Crystal record: Cu3NCl2I (Pm)

This crystal was built from Zn3PCl2I (Pm; itself a constructed crystal) by replacing P by N, then replacing Zn by Mg, then replacing Mg by Cu.

r2SCAN: meta-GGA DFT (our DFT code), gave the structure
HSE06: hybrid DFT (VASP), at the r2SCAN geometry
PBEsol: plane-wave DFT (our DFT code), relaxed for itself

Computing times, on virtual CPUs of a shared AMD EPYC server
Method | k-points | One run
r2SCAN (our DFT code) | 6×10×6 | 2.8 min on 2 CPUs
PBEsol (our DFT code) | 6×10×6 | 2.6 min on 1 CPU
r2SCAN (our DFT code, second run) | 6×10×6 | 2.5 min on 1 CPU
TASK (VASP) | 6×10×6 | not given
HSE06 (VASP) | 3×5×3 | not given
PBEsol+DMFT (w2dynamics) | 10×6×6 | not given
One run is the wall time to compute the 7-atom cell from scratch, at fixed geometry with those k-points, plus any analysis of its bands, orbitals and charges, which differs between methods. DMFT's k-points and times are for primitive cells, which can have fewer atoms, and one run covers its bands and all the iterations of its loop.

r2SCAN tends to overstate a metal's moments. The formation energy's elemental references include the I2 molecule. The density of states is a broadened average over interpolated bands, and can be 20% or more from the value at the Fermi level itself. The spins were started parallel, and another order may lie lower.

{"space_group": "Pm (No. 6)", "abc_angstrom": [5.778, 3.578, 6.972], "angles": [90, 93.96, 90], "sites": [["N", "1a", 0.1042, 0, 0.7271], ["Cl", "1a", 0.6322, 0, 0.9858], ["Cl", "1b", 0.1459, 0.5, 0.1747], ["Cu", "1a", 0.0267, 0, 0.9851], ["Cu", "1a", 0.4214, 0, 0.7045], ["Cu", "1b", 0.0421, 0.5, 0.6799], ["I", "1b", 0.6467, 0.5, 0.4934]]}

Property | r2SCAN | HSE06 | PBEsol
Formation energy (eV/atom) | −0.126 | n/a | −0.063
Spin moment per atom (μB) | 0.15 | 0.20 | 0.10
Volume per atom (Å³) | 20.54 | n/a | 19.53
Density of states at E_F (states/eV per atom) | 0.48 | n/a | 0.74
Highest phonon at Γ (cm⁻¹) | 677 | n/a | 720

It has no band gap in r2SCAN. The hybrid HSE06 in our DFT code has no result, as its electronic state failed the program's own checks. Dynamical mean-field theory (PBEsol+DMFT in w2dynamics; U = 9.4 eV and J = 0.98 eV on Cu d; a static U of 4 eV on Cl p and 3 eV on I p and 6 eV on N p) describes the paramagnet at 600 K. Such results depend on U and J, and some true Mott insulators stay metals. The paramagnet is a Fermi liquid. It has a mass enhancement of 1.0 and no large unscreened d moment.

At 0 K, r2SCAN finds it unstable, with imaginary vibration at the zone centre (down to 71i cm⁻¹).